Relaxed structures: In(101) on TaC(001) (rock salt structure)

The metal film is strained to fit the substrate, and the learned potential PET-MAD placed it. DFT then relaxed the substrate's upper half and the film's two nearest planes, with the rest of the film rigid.

The strained film alone (48 In atoms), relaxed in r2SCAN+rVV10:
48
Lattice="3.1496 9.4489 0 -9.4489 6.2993 0 0 0 28.8121" pbc="T T F"
In -3.725 9.183 14.997
In -0.589 1.27 15.12
In -2.755 3.596 15.078
In 0.394 4.411 15.134
In -4.82 6.008 15.104
In -1.688 6.754 15.125
In -6.892 8.381 15.07
In -0.586 9.913 15.056
In -5.897 11.493 15.116
In -2.737 12.29 15.064
In -4.821 14.662 15.146
In 1.478 7.55 15.157
In 0.557 2.191 17.916
In -4.731 3.743 17.909
In -1.592 4.53 17.925
In 1.567 5.326 17.939
In -6.809 6.128 17.913
In -3.667 6.915 17.905
In -0.523 7.7 17.925
In 2.631 8.487 17.932
In -5.736 9.281 17.879
In -2.606 10.058 17.879
In 0.536 10.847 17.909
In -4.72 12.415 17.918
In -1.342 2.662 20.612
In -3.441 5.024 20.612
In -0.292 5.812 20.612
In -8.691 6.599 20.612
In -5.541 7.387 20.612
In -2.392 8.174 20.612
In 0.758 8.961 20.612
In -7.641 9.749 20.612
In -4.491 10.536 20.612
In -1.342 11.324 20.612
In -6.591 12.898 20.612
In -3.441 13.686 20.612
In -3.227 3.06 23.311
In -0.078 3.847 23.311
In -5.327 5.422 23.311
In -2.178 6.209 23.311
In 0.972 6.997 23.311
In -7.427 7.784 23.311
In -4.277 8.571 23.311
In -1.128 9.359 23.311
In 2.022 10.146 23.311
In -6.377 10.934 23.311
In -3.227 11.721 23.311
In -5.327 14.083 23.311

The substrate's slab alone (44 C and 44 Ta atoms), relaxed in r2SCAN+rVV10:
88
Lattice="3.1496 9.4489 0 -9.4489 6.2993 0 0 0 28.8121" pbc="T T F"
C -1.576 1.574 5.5
C -4.726 4.724 5.5
C -1.576 4.723 5.5
C 1.574 4.723 5.5
C -7.875 7.873 5.5
C -4.726 7.873 5.5
C -1.576 7.873 5.5
C 1.574 7.873 5.5
C -4.726 11.023 5.5
C -1.576 11.023 5.5
C -4.726 14.173 5.5
Ta -3.15 3.149 5.703
Ta -0.001 3.149 5.703
Ta -6.3 6.298 5.703
Ta -3.15 6.298 5.703
Ta -0.001 6.298 5.703
Ta -6.3 9.448 5.703
Ta -3.15 9.448 5.703
Ta -0.001 9.448 5.703
Ta 3.149 9.448 5.703
Ta -6.3 12.598 5.703
Ta -3.15 12.598 5.703
C 0 0 7.799
Ta -1.575 1.575 7.799
C -3.15 3.15 7.799
C 0 3.15 7.799
Ta -4.724 4.724 7.799
Ta -1.575 4.724 7.799
Ta 1.575 4.724 7.799
C -6.299 6.299 7.799
C -3.15 6.299 7.799
C 0 6.299 7.799
Ta -7.874 7.874 7.799
Ta -4.724 7.874 7.799
Ta -1.575 7.874 7.799
Ta 1.575 7.874 7.799
C -6.299 9.449 7.799
C -3.15 9.449 7.799
C 0 9.449 7.799
Ta -4.724 11.024 7.799
Ta -1.575 11.024 7.799
C -6.299 12.599 7.799
C -3.15 12.599 7.799
Ta -4.724 14.173 7.799
Ta -0.001 0.001 9.936
Ta -3.15 3.151 9.936
Ta -0.001 3.151 9.936
Ta -6.3 6.3 9.936
Ta -3.15 6.3 9.936
Ta -0.001 6.3 9.936
Ta -6.3 9.45 9.936
Ta -3.15 9.45 9.936
Ta -0.001 9.45 9.936
Ta -6.3 12.6 9.936
Ta -3.15 12.6 9.936
C -1.575 1.576 10.064
C -4.725 4.726 10.064
C -1.575 4.726 10.064
C 1.574 4.726 10.064
C -7.875 7.875 10.064
C -4.725 7.875 10.064
C -1.575 7.875 10.064
C 1.574 7.875 10.064
C -4.725 11.025 10.064
C -1.575 11.025 10.064
C -4.725 14.175 10.064
Ta -1.575 1.576 12.107
Ta -4.725 4.725 12.107
Ta -1.575 4.726 12.107
Ta 1.574 4.726 12.107
Ta -7.875 7.875 12.107
Ta -4.725 7.875 12.107
Ta -1.575 7.875 12.107
Ta 1.574 7.875 12.107
Ta -4.725 11.025 12.107
Ta -1.575 11.025 12.107
Ta -4.725 14.175 12.107
C -0.001 0.001 12.296
C -3.15 3.151 12.296
C 0 3.151 12.296
C -6.3 6.3 12.296
C -3.15 6.3 12.296
C 0 6.3 12.296
C -6.3 9.45 12.296
C -3.15 9.45 12.296
C 0 9.45 12.296
C -6.3 12.6 12.296
C -3.15 12.6 12.296

The strained film alone (48 In atoms), relaxed in r2SCAN+rVV10:
48
Lattice="3.1496 9.4489 0 -9.4489 6.2993 0 0 0 28.8121" pbc="T T F"
In -0.748 1.164 14.463
In -2.848 3.526 14.463
In 0.301 4.313 14.463
In -4.948 5.888 14.463
In -1.798 6.675 14.463
In 1.351 7.463 14.463
In -7.048 8.25 14.463
In -3.898 9.038 14.463
In -0.748 9.825 14.463
In -5.998 11.4 14.463
In -2.848 12.187 14.463
In -4.948 14.549 14.463
In 0.515 2.357 17.25
In -4.735 3.932 17.25
In -1.585 4.719 17.25
In 1.564 5.507 17.25
In -6.835 6.294 17.25
In -3.685 7.082 17.25
In -0.535 7.869 17.25
In 2.614 8.656 17.25
In -5.785 9.444 17.25
In -2.635 10.231 17.25
In 0.515 11.019 17.25
In -4.735 12.594 17.25
In -1.358 2.75 19.969
In -3.458 5.112 19.969
In -0.308 5.899 19.969
In -8.707 6.687 19.969
In -5.558 7.474 19.969
In -2.408 8.262 19.969
In 0.742 9.049 19.969
In -7.657 9.836 19.969
In -4.508 10.624 19.969
In -1.358 11.411 19.969
In -6.608 12.986 19.969
In -3.458 13.774 19.969
In -1.144 0.785 22.668
In -3.244 3.147 22.668
In -0.094 3.935 22.668
In -5.344 5.509 22.668
In -2.194 6.297 22.668
In 0.956 7.084 22.668
In -7.444 7.872 22.668
In -4.294 8.659 22.668
In -1.144 9.447 22.668
In -6.394 11.021 22.668
In -3.244 11.809 22.668
In -5.344 14.171 22.668
